Relaxed structures from a DFT study of these cases:
- tricarbonyl(trimethylenemethane)ruthenium adsorbed on a full inhibitor layer of (dimethylamino)trimethylsilane (bound by SiMe3(NMe2) → SiC5H14N* + ½ H2; 2.0 per nm²) on bare Co(0001)
- the reaction Ru(tmm)(CO)3 → Ru(tmm)(CO)2* + CO* (Ru(tmm)(CO)3 = tricarbonyl(trimethylenemethane)ruthenium) at a full inhibitor layer of (dimethylamino)trimethylsilane (bound by SiMe3(NMe2) → SiC5H14N* + ½ H2; 2.0 per nm²) on bare Co(0001)
- the reaction Ru(tmm)(CO)3 → C7H5O3Ru* + H* (by C-H scission; Ru(tmm)(CO)3 = tricarbonyl(trimethylenemethane)ruthenium) at a full inhibitor layer of (dimethylamino)trimethylsilane (bound by SiMe3(NMe2) → SiC5H14N* + ½ H2; 2.0 per nm²) on bare Co(0001)
- tricarbonyl(trimethylenemethane)ruthenium adsorbed on a full inhibitor layer of (dimethylamino)trimethylsilane (bound by SiMe3(NMe2) → SiC5H14N* + ½ H2; 2.0 per nm²), less one molecule per cell, on bare Co(0001)
- the reaction Ru(tmm)(CO)3 → Ru(tmm)(CO)2* + CO* (Ru(tmm)(CO)3 = tricarbonyl(trimethylenemethane)ruthenium) at a full inhibitor layer of (dimethylamino)trimethylsilane (bound by SiMe3(NMe2) → SiC5H14N* + ½ H2; 2.0 per nm²), less one molecule per cell, on bare Co(0001)
- the reaction Ru(tmm)(CO)3 → C7H5O3Ru* + H* (by C-H scission; Ru(tmm)(CO)3 = tricarbonyl(trimethylenemethane)ruthenium) at a full inhibitor layer of (dimethylamino)trimethylsilane (bound by SiMe3(NMe2) → SiC5H14N* + ½ H2; 2.0 per nm²), less one molecule per cell, on bare Co(0001)

They can include metastable forms and reference structures, such as a clean host or a free molecule. Learned potentials proposed many of the starting structures, and made any amorphous part.

A slab (C17Co112H34N2O3RuSi2, net moment 200.4 μB), relaxed in r2SCAN+rVV10 with the first 56 atoms held:
171
Lattice="13.0347 0 0 -6.5174 11.2884 0 0 0 25" pbc="T T F"
Co 3.724 0.537 6
Co 10.242 0.537 6
Co -0.466 1.344 6
Co 6.052 1.344 6
Co 1.862 2.15 6
Co 8.38 2.15 6
Co 4.19 2.957 6
Co 10.707 2.957 6
Co 0 3.763 6
Co 6.517 3.763 6
Co 2.328 4.569 6
Co 8.845 4.569 6
Co -1.862 5.375 6
Co 4.655 5.375 6
Co 0.465 6.182 6
Co 6.983 6.182 6
Co -3.724 6.988 6
Co 2.793 6.988 6
Co -1.397 7.794 6
Co 5.121 7.794 6
Co 0.931 8.601 6
Co 7.448 8.601 6
Co -3.259 9.407 6
Co 3.259 9.407 6
Co -0.931 10.213 6
Co 5.586 10.213 6
Co -5.121 11.02 6
Co 1.397 11.02 6
Co 5.121 0.269 8.001
Co 11.638 0.269 8.001
Co 0.931 1.075 8.001
Co 7.448 1.075 8.001
Co 3.259 1.881 8.001
Co 9.776 1.881 8.001
Co -0.931 2.688 8.001
Co 5.586 2.688 8.001
Co 1.397 3.494 8.001
Co 7.914 3.494 8.001
Co 3.724 4.3 8.001
Co 10.242 4.3 8.001
Co -0.465 5.107 8.001
Co 6.052 5.107 8.001
Co 1.862 5.913 8.001
Co 8.38 5.913 8.001
Co -2.328 6.719 8.001
Co 4.19 6.719 8.001
Co 0 7.526 8.001
Co 6.517 7.526 8.001
Co -4.19 8.332 8.001
Co 2.328 8.332 8.001
Co -1.862 9.138 8.001
Co 4.655 9.138 8.001
Co 0.466 9.945 8.001
Co 6.983 9.945 8.001
Co -3.724 10.751 8.001
Co 2.793 10.751 8.001
Co -0.468 1.341 10.045
Co 1.877 2.152 10.044
Co 4.188 2.963 10.048
Co 0.021 3.762 10.035
Co 6.54 3.762 10.042
Co 2.338 4.573 10.049
Co 4.667 5.396 10.047
Co 0.482 6.205 10.006
Co 7.009 6.181 10.041
Co -1.392 7.795 10.042
Co 0.954 8.613 10.05
Co 7.453 8.606 10.036
Co -5.11 11.016 10.044
Co 1.417 11.017 10.026
Co 3.744 0.544 10.104
Co 10.253 0.562 10.061
Co 6.03 1.326 10.083
Co 8.386 2.157 10.052
Co 10.725 2.991 10.108
Co 8.866 4.57 10.129
Co -1.873 5.361 10.069
Co -3.715 6.994 10.055
Co 2.803 6.99 10.074
Co 5.12 7.814 10.098
Co -3.245 9.428 10.053
Co 3.291 9.403 10.108
Co -0.93 10.246 10.091
Co 5.565 10.202 10.11
Co 7.43 1.039 11.929
Co 0.941 1.073 11.924
Co 5.6 2.721 11.943
Co 6.067 5.118 11.94
Co -0.413 5.155 11.902
Co 0.006 7.54 11.944
Co 6.56 7.523 11.944
Co -4.177 8.382 11.932
Co 2.779 10.784 11.947
Co 11.626 0.26 12.007
Co 3.253 1.902 12.016
Co 9.763 1.926 11.996
Co -0.889 2.646 12.018
Co 1.433 3.498 11.992
Co 7.913 3.462 12.025
Co 3.747 4.313 11.951
Co 1.843 5.879 11.951
Co 8.4 5.951 12.025
Co -2.336 6.699 11.995
Co 4.192 6.721 12.023
Co 2.33 8.322 12.023
Co -1.845 9.117 11.959
Co 0.473 9.938 11.963
Co 6.991 9.938 11.966
Co -3.718 10.768 12.025
Co 5.136 0.267 12.277
Co 10.292 4.319 12.332
Co 4.672 9.122 12.286
C 3.529 0.686 13.745
C 3.582 7.951 13.729
C -0.877 2.043 13.766
C 9.135 3.238 13.813
H 8.035 3.476 13.901
C 9.6 5.649 13.853
H 8.498 5.848 13.927
H 3.907 6.934 14.036
H 2.514 8.035 14.036
H 3.07 1.645 14.065
H 5.243 2.606 14.115
Ru -0.348 4.033 14.107
H -3.681 11.184 14.091
H 2.885 10.485 14.181
N 4.865 0.529 14.341
H 9.333 2.261 14.269
H -2.878 6.467 14.314
H 6.437 6.543 14.254
H -1.711 8.48 14.277
O 11.934 1.059 14.414
C 9.94 4.325 14.37
N 4.382 8.993 14.377
H -5.513 9.661 14.501
C 0.087 5.822 14.594
H -3.324 8.995 14.813
C 5.39 1.807 14.859
H 0.736 9.938 14.941
C 3.535 10.049 14.956
H 6.459 1.717 15.055
C -2.274 8.938 15.101
O 0.37 6.8 15.153
C 0.924 3.363 15.281
C 6.18 6.756 15.299
C -2.088 4.098 15.397
H 4.153 10.848 15.356
C 7.04 9.719 15.486
H 5.414 6.037 15.601
Si 5.635 8.512 15.583
Si -1.511 10.55 15.612
H 6.709 10.748 15.633
H 2.892 9.638 15.738
H 4.861 2.119 15.767
H 10.833 3.149 15.916
H 7.073 6.567 15.903
C 0.299 10.272 15.887
O 1.755 2.917 15.954
H -2.188 8.256 15.955
H -1.983 4.928 16.093
H -5.246 9.482 16.248
H 0.842 11.155 16.226
H 0.453 9.473 16.618
H 3.131 0.298 16.87
C -2.4 11.191 17.128
H 3.938 7.975 17.325
C 4.856 8.568 17.284
H 4.668 0.691 17.642
H 4.622 9.581 17.617
H -2.547 10.375 17.84
H 5.555 8.136 18.004

A slab (C10Co112H28N2Si2, net moment 200.3 μB), relaxed in r2SCAN+rVV10 with the first 56 atoms held:
154
Lattice="13.0347 0 0 -6.5174 11.2884 0 0 0 25" pbc="T T F"
Co 3.724 0.537 6
Co 10.242 0.537 6
Co -0.466 1.344 6
Co 6.052 1.344 6
Co 1.862 2.15 6
Co 8.38 2.15 6
Co 4.19 2.957 6
Co 10.707 2.957 6
Co 0 3.763 6
Co 6.517 3.763 6
Co 2.328 4.569 6
Co 8.845 4.569 6
Co -1.862 5.375 6
Co 4.655 5.375 6
Co 0.465 6.182 6
Co 6.983 6.182 6
Co -3.724 6.988 6
Co 2.793 6.988 6
Co -1.397 7.794 6
Co 5.121 7.794 6
Co 0.931 8.601 6
Co 7.448 8.601 6
Co -3.259 9.407 6
Co 3.259 9.407 6
Co -0.931 10.213 6
Co 5.586 10.213 6
Co -5.121 11.02 6
Co 1.397 11.02 6
Co 5.121 0.269 8.001
Co 11.638 0.269 8.001
Co 0.931 1.075 8.001
Co 7.448 1.075 8.001
Co 3.259 1.881 8.001
Co 9.776 1.881 8.001
Co -0.931 2.688 8.001
Co 5.586 2.688 8.001
Co 1.397 3.494 8.001
Co 7.914 3.494 8.001
Co 3.724 4.3 8.001
Co 10.242 4.3 8.001
Co -0.465 5.107 8.001
Co 6.052 5.107 8.001
Co 1.862 5.913 8.001
Co 8.38 5.913 8.001
Co -2.328 6.719 8.001
Co 4.19 6.719 8.001
Co 0 7.526 8.001
Co 6.517 7.526 8.001
Co -4.19 8.332 8.001
Co 2.328 8.332 8.001
Co -1.862 9.138 8.001
Co 4.655 9.138 8.001
Co 0.466 9.945 8.001
Co 6.983 9.945 8.001
Co -3.724 10.751 8.001
Co 2.793 10.751 8.001
Co 10.251 0.551 10.047
Co -0.456 1.348 10.044
Co 6.524 3.767 10.045
Co 2.333 4.576 10.048
Co 6.993 6.187 10.043
Co -3.711 6.995 10.048
Co -1.384 7.808 10.044
Co 7.459 8.607 10.044
Co 1.413 11.023 10.038
Co 3.746 0.548 10.111
Co 6.036 1.33 10.098
Co 1.877 2.156 10.06
Co 8.381 2.157 10.053
Co 4.188 2.963 10.063
Co 10.716 2.966 10.06
Co 0.008 3.768 10.06
Co 8.857 4.573 10.057
Co -1.854 5.381 10.058
Co 4.66 5.399 10.059
Co 0.468 6.188 10.051
Co 2.799 6.995 10.08
Co 5.123 7.814 10.106
Co 0.953 8.611 10.06
Co -3.247 9.429 10.065
Co 3.29 9.404 10.113
Co -0.932 10.248 10.098
Co 5.577 10.196 10.095
Co -5.105 11.025 10.052
Co 11.645 0.282 11.964
Co 0.906 1.088 11.953
Co 7.462 1.084 11.963
Co 3.248 1.906 12.035
Co 9.786 1.899 11.976
Co -0.929 2.701 11.986
Co 5.606 2.729 11.96
Co 1.398 3.5 11.975
Co 7.929 3.5 11.981
Co 3.728 4.319 11.963
Co 10.249 4.304 11.992
Co -0.468 5.11 11.987
Co 6.055 5.122 11.961
Co 1.839 5.885 11.962
Co 8.398 5.909 11.966
Co -2.323 6.712 11.971
Co 4.191 6.735 12.039
Co 0.013 7.526 11.966
Co 6.573 7.517 11.96
Co -4.173 8.342 11.952
Co 2.337 8.328 12.044
Co -1.841 9.11 11.972
Co 0.481 9.946 11.967
Co 7.001 9.952 11.966
Co -3.72 10.763 12.03
Co 2.79 10.797 11.953
Co 5.146 0.266 12.256
Co 4.691 9.144 12.256
C 3.563 0.658 13.756
C 3.623 8.041 13.772
H 3.115 1.615 14.096
H 5.289 2.554 14.138
H 3.958 7.042 14.11
H 2.569 8.152 14.105
H 2.901 10.528 14.117
H -3.645 11.154 14.098
N 4.909 0.476 14.326
H 7.081 6.949 14.281
H -1.818 8.363 14.257
N 4.464 9.11 14.327
H -5.525 10.029 14.485
H 0.779 9.798 14.788
C 3.683 10.248 14.837
C 5.468 1.736 14.851
H -3.359 8.984 14.855
H 6.545 1.641 14.986
H 4.329 11.116 14.971
C -2.301 8.88 15.098
H 5.785 6.197 15.216
C 6.507 7.019 15.213
Si 5.742 8.681 15.521
C 7.016 10.033 15.465
Si -1.439 10.458 15.555
H 6.59 11.028 15.613
H 4.991 2.026 15.796
H 3.182 9.999 15.778
C 0.376 10.129 15.75
H 7.213 6.838 16.033
H -2.222 8.206 15.959
H 0.942 11.003 16.076
H -5.258 9.869 16.233
H 0.539 9.327 16.476
H 3.314 0.222 16.957
C -2.207 11.098 17.141
H 4.044 7.963 17.194
C 4.927 8.608 17.207
H 4.908 0.581 17.628
H 4.624 9.587 17.582
H 5.629 8.183 17.929
H -2.322 10.274 17.85

A slab (C17Co112H34N2O3RuSi2, net moment 200.4 μB), relaxed in r2SCAN+rVV10 with the first 56 atoms held:
171
Lattice="13.0347 0 0 -6.5174 11.2884 0 0 0 25" pbc="T T F"
Co 3.724 0.537 6
Co 10.242 0.537 6
Co -0.466 1.344 6
Co 6.052 1.344 6
Co 1.862 2.15 6
Co 8.38 2.15 6
Co 4.19 2.957 6
Co 10.707 2.957 6
Co 0 3.763 6
Co 6.517 3.763 6
Co 2.328 4.569 6
Co 8.845 4.569 6
Co -1.862 5.375 6
Co 4.655 5.375 6
Co 0.465 6.182 6
Co 6.983 6.182 6
Co -3.724 6.988 6
Co 2.793 6.988 6
Co -1.397 7.794 6
Co 5.121 7.794 6
Co 0.931 8.601 6
Co 7.448 8.601 6
Co -3.259 9.407 6
Co 3.259 9.407 6
Co -0.931 10.213 6
Co 5.586 10.213 6
Co -5.121 11.02 6
Co 1.397 11.02 6
Co 5.121 0.269 8.001
Co 11.638 0.269 8.001
Co 0.931 1.075 8.001
Co 7.448 1.075 8.001
Co 3.259 1.881 8.001
Co 9.776 1.881 8.001
Co -0.931 2.688 8.001
Co 5.586 2.688 8.001
Co 1.397 3.494 8.001
Co 7.914 3.494 8.001
Co 3.724 4.3 8.001
Co 10.242 4.3 8.001
Co -0.465 5.107 8.001
Co 6.052 5.107 8.001
Co 1.862 5.913 8.001
Co 8.38 5.913 8.001
Co -2.328 6.719 8.001
Co 4.19 6.719 8.001
Co 0 7.526 8.001
Co 6.517 7.526 8.001
Co -4.19 8.332 8.001
Co 2.328 8.332 8.001
Co -1.862 9.138 8.001
Co 4.655 9.138 8.001
Co 0.466 9.945 8.001
Co 6.983 9.945 8.001
Co -3.724 10.751 8.001
Co 2.793 10.751 8.001
Co 8.394 2.148 10.046
Co -0.003 3.738 10.035
Co 6.524 3.758 10.023
Co -1.91 5.384 10.031
Co 0.488 6.196 10.005
Co 7.003 6.188 10.027
Co 7.458 8.617 10.03
Co 1.416 11.015 10.032
Co 3.748 0.542 10.092
Co 10.253 0.567 10.07
Co 6.035 1.321 10.085
Co -0.471 1.37 10.088
Co 1.874 2.15 10.053
Co 4.183 2.976 10.065
Co 10.722 2.973 10.137
Co 2.346 4.571 10.065
Co 8.856 4.572 10.08
Co 4.652 5.384 10.059
Co -3.72 7.002 10.068
Co 2.803 6.998 10.065
Co -1.387 7.796 10.053
Co 5.128 7.822 10.087
Co 0.946 8.607 10.063
Co -3.253 9.432 10.055
Co 3.288 9.404 10.102
Co -0.933 10.242 10.091
Co 5.562 10.207 10.093
Co -5.117 11.041 10.054
Co -0.498 5.159 11.829
Co 7.466 1.063 11.941
Co 5.618 2.708 11.937
Co 7.905 3.5 11.946
Co 6.08 5.128 11.927
Co 6.577 7.508 11.94
Co 7.005 9.921 11.944
Co 2.799 10.78 11.944
Co 11.664 0.259 12.002
Co 0.913 1.104 11.989
Co 3.252 1.878 11.983
Co 9.767 1.91 12.049
Co 1.435 3.508 12.001
Co 1.821 5.9 11.979
Co 8.398 5.916 12.045
Co 4.206 6.746 11.985
Co 0.009 7.508 11.998
Co 2.334 8.326 12.025
Co -4.172 8.363 11.955
Co -1.836 9.105 11.965
Co 0.481 9.934 11.963
Co -3.723 10.762 12.02
Co 3.768 4.319 12.05
Co -2.332 6.719 12.065
Co 10.233 4.332 12.167
Co 5.148 0.265 12.252
Co -0.902 2.767 12.262
Co 4.682 9.122 12.277
C 9.679 5.809 13.468
C 2.129 4.4 13.643
C 3.559 0.692 13.744
C 3.605 7.938 13.719
C -0.44 1.271 13.762
H 11.929 0.378 13.885
H 9.965 1.785 13.937
C 10.595 2.714 13.896
Ru 0.341 4.865 14.027
H 3.899 6.907 14.011
H 2.541 8.046 14.034
H 3.104 1.65 14.069
H 5.229 2.63 14.067
O 3.262 4.351 14.144
H -3.632 11.178 14.102
H 0.535 1.036 14.208
H 6.851 6.632 14.188
H 2.995 10.484 14.241
N 4.908 0.542 14.308
C -1.069 2.469 14.328
H -1.574 8.461 14.297
H 10.101 3.512 14.446
N 4.442 8.942 14.382
H -5.557 9.752 14.633
O -3.351 5.856 14.659
C 5.454 1.828 14.786
H -3.199 8.963 14.786
H 6.535 1.756 14.896
C 3.636 10.009 14.996
H 0.853 10.135 14.96
H 5.548 5.907 15.144
C -2.153 8.939 15.098
C 6.324 6.678 15.15
C -0.428 3.321 15.31
C 0.611 6.163 15.323
H 4.286 10.779 15.418
Si 5.672 8.36 15.573
C 7.031 9.631 15.628
Si -1.443 10.575 15.596
H 4.994 2.134 15.734
H 0.415 2.862 15.826
H 2.993 9.611 15.785
H 7.063 6.408 15.912
C 0.374 10.398 15.908
H -1.128 3.786 16.003
H -2.086 8.265 15.959
H 6.684 10.607 15.973
O 0.878 7.008 16.077
H 7.366 0.012 16.297
H -5.216 9.297 16.309
H 0.559 9.578 16.605
H 3.115 0.204 16.821
C -2.381 11.204 17.089
H 3.904 7.632 17.157
C 4.814 8.234 17.231
H 4.612 0.772 17.571
H 4.545 9.203 17.654
H -2.454 10.407 17.833
H 5.479 7.736 17.941

A slab (C17Co112H34N2O3RuSi2, net moment 200 μB), relaxed in r2SCAN+rVV10 with the first 56 atoms held:
171
Lattice="13.0347 0 0 -6.5174 11.2884 0 0 0 25" pbc="T T F"
Co 3.724 0.537 6
Co 10.242 0.537 6
Co -0.466 1.344 6
Co 6.052 1.344 6
Co 1.862 2.15 6
Co 8.38 2.15 6
Co 4.19 2.957 6
Co 10.707 2.957 6
Co 0 3.763 6
Co 6.517 3.763 6
Co 2.328 4.569 6
Co 8.845 4.569 6
Co -1.862 5.375 6
Co 4.655 5.375 6
Co 0.465 6.182 6
Co 6.983 6.182 6
Co -3.724 6.988 6
Co 2.793 6.988 6
Co -1.397 7.794 6
Co 5.121 7.794 6
Co 0.931 8.601 6
Co 7.448 8.601 6
Co -3.259 9.407 6
Co 3.259 9.407 6
Co -0.931 10.213 6
Co 5.586 10.213 6
Co -5.121 11.02 6
Co 1.397 11.02 6
Co 5.121 0.269 8.001
Co 11.638 0.269 8.001
Co 0.931 1.075 8.001
Co 7.448 1.075 8.001
Co 3.259 1.881 8.001
Co 9.776 1.881 8.001
Co -0.931 2.688 8.001
Co 5.586 2.688 8.001
Co 1.397 3.494 8.001
Co 7.914 3.494 8.001
Co 3.724 4.3 8.001
Co 10.242 4.3 8.001
Co -0.465 5.107 8.001
Co 6.052 5.107 8.001
Co 1.862 5.913 8.001
Co 8.38 5.913 8.001
Co -2.328 6.719 8.001
Co 4.19 6.719 8.001
Co 0 7.526 8.001
Co 6.517 7.526 8.001
Co -4.19 8.332 8.001
Co 2.328 8.332 8.001
Co -1.862 9.138 8.001
Co 4.655 9.138 8.001
Co 0.466 9.945 8.001
Co 6.983 9.945 8.001
Co -3.724 10.751 8.001
Co 2.793 10.751 8.001
Co 10.241 0.57 10.035
Co -0.453 1.336 10.049
Co 8.378 2.168 10.042
Co 4.182 2.961 10.037
Co 0.019 3.749 10.028
Co 6.533 3.773 10.044
Co -1.875 5.369 10.049
Co 0.494 6.211 10.03
Co 7.001 6.179 10.04
Co 7.45 8.598 10.037
Co -3.25 9.421 10.045
Co 1.414 11.022 10.019
Co 3.744 0.543 10.09
Co 6.029 1.332 10.078
Co 1.858 2.149 10.093
Co 10.712 2.984 10.068
Co 2.316 4.563 10.054
Co 8.855 4.59 10.141
Co 4.658 5.395 10.056
Co -3.729 6.985 10.065
Co 2.797 6.986 10.081
Co -1.381 7.795 10.056
Co 5.118 7.81 10.102
Co 0.946 8.609 10.059
Co 3.291 9.408 10.092
Co -0.933 10.248 10.088
Co 5.568 10.187 10.079
Co -5.113 11.033 10.061
Co 11.609 0.257 11.923
Co 7.433 1.056 11.921
Co 5.604 2.737 11.931
Co 3.732 4.315 11.944
Co -0.452 5.156 11.878
Co -4.18 8.388 11.928
Co 6.984 9.931 11.947
Co 2.784 10.8 11.932
Co 0.917 1.035 12.032
Co 3.274 1.91 12.002
Co 9.78 1.918 11.991
Co -0.903 2.673 12.001
Co 7.927 3.457 12.016
Co 6.069 5.122 11.98
Co -2.352 6.709 11.969
Co 4.166 6.725 12.032
Co 6.559 7.521 11.972
Co 0.021 7.569 12.021
Co 2.358 8.353 12.001
Co -1.843 9.129 11.955
Co 0.48 9.96 11.951
Co -3.703 10.77 12.013
Co 1.405 3.487 12.086
Co 1.862 5.855 12.055
Co 10.331 4.278 12.225
Co 8.405 5.959 12.152
Co 5.145 0.283 12.254
Co 4.689 9.112 12.275
H 6.991 6.185 13.033
C 0.513 5.933 13.463
C 0.2 2.417 13.571
C 9.711 5.689 13.591
C 3.567 0.69 13.739
C 9.148 3.298 13.766
C 3.553 8.089 13.778
H 8.043 3.503 13.871
H 3.098 1.642 14.062
H 5.256 2.63 14.106
H -2.765 6.513 14.078
H 3.836 7.076 14.111
H 2.494 8.237 14.078
H 3.015 10.65 14.054
H -3.638 11.183 14.085
O 0.627 1.417 14.165
Ru -0.413 4.185 14.176
O 0.3 6.934 14.16
H -1.589 8.504 14.195
N 4.909 0.546 14.317
H 9.38 2.356 14.278
C 9.904 4.451 14.286
N 4.432 9.099 14.374
H 7.678 9.068 14.426
H 5.94 6.251 14.738
C 5.429 1.825 14.836
H -3.202 8.996 14.767
H 0.867 10.056 14.813
C 3.74 10.319 14.814
H 6.502 1.748 15.01
C -2.148 8.941 15.033
H 4.466 11.125 14.952
H -5.975 10.527 15.209
C 7.208 9.451 15.339
C -2.181 4.292 15.38
C 0.731 4.244 15.642
Si -1.398 10.548 15.559
C 5.751 6.719 15.704
Si 5.607 8.573 15.651
H 3.181 10.157 15.74
H 4.917 2.12 15.76
C 0.428 10.309 15.783
H -2.042 8.234 15.864
H 10.714 3.399 15.988
H -2.059 5.183 15.996
H 4.852 6.272 16.135
H -5.138 9.297 16.175
H 0.944 11.187 16.177
H 6.592 6.467 16.357
O 1.525 4.264 16.482
H 0.616 9.47 16.458
H 3.258 0.207 16.899
C -2.248 11.141 17.116
C 4.939 9.098 17.32
H 3.931 8.716 17.5
H 4.929 10.18 17.463
H 4.806 0.66 17.618
H -2.334 10.315 17.826
H 5.588 8.671 18.091

A slab (C17Co112H34N2O3RuSi2, net moment 200.2 μB), relaxed in r2SCAN+rVV10 with the first 56 atoms held:
171
Lattice="13.0347 0 0 -6.5174 11.2884 0 0 0 25" pbc="T T F"
Co 3.724 0.537 6
Co 10.242 0.537 6
Co -0.466 1.344 6
Co 6.052 1.344 6
Co 1.862 2.15 6
Co 8.38 2.15 6
Co 4.19 2.957 6
Co 10.707 2.957 6
Co 0 3.763 6
Co 6.517 3.763 6
Co 2.328 4.569 6
Co 8.845 4.569 6
Co -1.862 5.375 6
Co 4.655 5.375 6
Co 0.465 6.182 6
Co 6.983 6.182 6
Co -3.724 6.988 6
Co 2.793 6.988 6
Co -1.397 7.794 6
Co 5.121 7.794 6
Co 0.931 8.601 6
Co 7.448 8.601 6
Co -3.259 9.407 6
Co 3.259 9.407 6
Co -0.931 10.213 6
Co 5.586 10.213 6
Co -5.121 11.02 6
Co 1.397 11.02 6
Co 5.121 0.269 8.001
Co 11.638 0.269 8.001
Co 0.931 1.075 8.001
Co 7.448 1.075 8.001
Co 3.259 1.881 8.001
Co 9.776 1.881 8.001
Co -0.931 2.688 8.001
Co 5.586 2.688 8.001
Co 1.397 3.494 8.001
Co 7.914 3.494 8.001
Co 3.724 4.3 8.001
Co 10.242 4.3 8.001
Co -0.465 5.107 8.001
Co 6.052 5.107 8.001
Co 1.862 5.913 8.001
Co 8.38 5.913 8.001
Co -2.328 6.719 8.001
Co 4.19 6.719 8.001
Co 0 7.526 8.001
Co 6.517 7.526 8.001
Co -4.19 8.332 8.001
Co 2.328 8.332 8.001
Co -1.862 9.138 8.001
Co 4.655 9.138 8.001
Co 0.466 9.945 8.001
Co 6.983 9.945 8.001
Co -3.724 10.751 8.001
Co 2.793 10.751 8.001
Co -0.469 1.337 10.041
Co 1.877 2.157 10.043
Co 0.021 3.771 10.038
Co 6.536 3.764 10.039
Co 2.341 4.573 10.046
Co 0.479 6.207 10.012
Co 7.006 6.176 10.046
Co -3.715 6.99 10.046
Co -1.39 7.798 10.043
Co 7.454 8.602 10.033
Co -5.11 11.015 10.04
Co 1.413 11.025 10.025
Co 3.741 0.544 10.103
Co 10.254 0.557 10.058
Co 6.023 1.331 10.098
Co 8.377 2.165 10.068
Co 4.193 2.963 10.059
Co 10.722 2.986 10.09
Co 8.857 4.558 10.14
Co -1.866 5.364 10.068
Co 4.668 5.396 10.05
Co 2.803 6.994 10.067
Co 5.122 7.815 10.094
Co 0.953 8.617 10.051
Co -3.244 9.428 10.052
Co 3.289 9.402 10.106
Co -0.932 10.249 10.092
Co 5.562 10.203 10.112
Co 7.424 1.039 11.943
Co 0.947 1.076 11.917
Co -0.398 5.158 11.929
Co 1.855 5.888 11.94
Co 0.008 7.544 11.947
Co 6.561 7.521 11.941
Co -4.178 8.378 11.928
Co 2.78 10.776 11.941
Co 11.635 0.255 12.02
Co 3.253 1.902 12.018
Co 9.767 1.914 11.984
Co -0.886 2.658 11.988
Co 5.597 2.728 11.986
Co 1.422 3.501 11.997
Co 3.734 4.317 11.952
Co 6.068 5.126 11.97
Co 8.412 5.954 12.017
Co -2.331 6.708 11.987
Co 4.198 6.727 12.016
Co 2.328 8.322 12.023
Co -1.845 9.118 11.961
Co 0.47 9.943 11.962
Co 6.994 9.934 11.959
Co -3.723 10.766 12.022
Co 7.909 3.45 12.13
Co 10.304 4.332 12.243
Co 5.129 0.271 12.282
Co 4.673 9.118 12.283
H 6.526 3.832 13.033
C 9.214 3.161 13.558
C 3.502 0.654 13.749
C -0.843 1.977 13.715
C 3.579 7.96 13.731
C 9.556 5.571 13.825
H 8.461 5.791 13.899
H 9.438 2.16 13.999
H 3.904 6.947 14.044
H 2.508 8.044 14.032
H 3.04 1.606 14.083
Ru -0.459 3.968 14.132
H -3.716 11.144 14.067
H 5.139 2.566 14.211
H -1.787 8.427 14.225
H 2.873 10.495 14.165
O 12.041 0.919 14.272
C 9.842 4.207 14.299
H -2.915 6.351 14.341
H 6.454 6.583 14.251
N 4.83 0.48 14.354
N 4.375 9.008 14.376
C -0.062 5.784 14.569
H -5.567 9.752 14.554
H -3.387 8.952 14.788
C 5.345 1.747 14.91
H 0.697 9.866 14.92
C 3.526 10.069 14.943
H 6.424 1.687 15.049
O 0.224 6.782 15.09
C -2.334 8.88 15.063
C 6.178 6.775 15.294
H 4.143 10.873 15.334
C 0.773 3.34 15.36
C -2.234 3.954 15.377
H 5.418 6.038 15.569
Si 5.611 8.518 15.599
C 7.015 9.731 15.553
Si -1.553 10.474 15.599
H 2.882 9.668 15.73
H 10.681 2.977 15.842
H 6.697 10.746 15.794
H 4.851 1.999 15.855
H 7.064 6.582 15.907
H -2.247 8.182 15.904
C 0.257 10.188 15.869
O 1.592 2.909 16.057
H -2.178 4.746 16.121
H 0.795 11.072 16.216
H -5.252 9.428 16.271
H 0.412 9.383 16.592
H 3.101 0.218 16.879
C -2.438 11.084 17.13
H 3.883 7.946 17.299
C 4.797 8.545 17.284
H 4.551 9.551 17.627
H 4.64 0.556 17.675
H -2.606 10.248 17.813
H 5.484 8.107 18.013
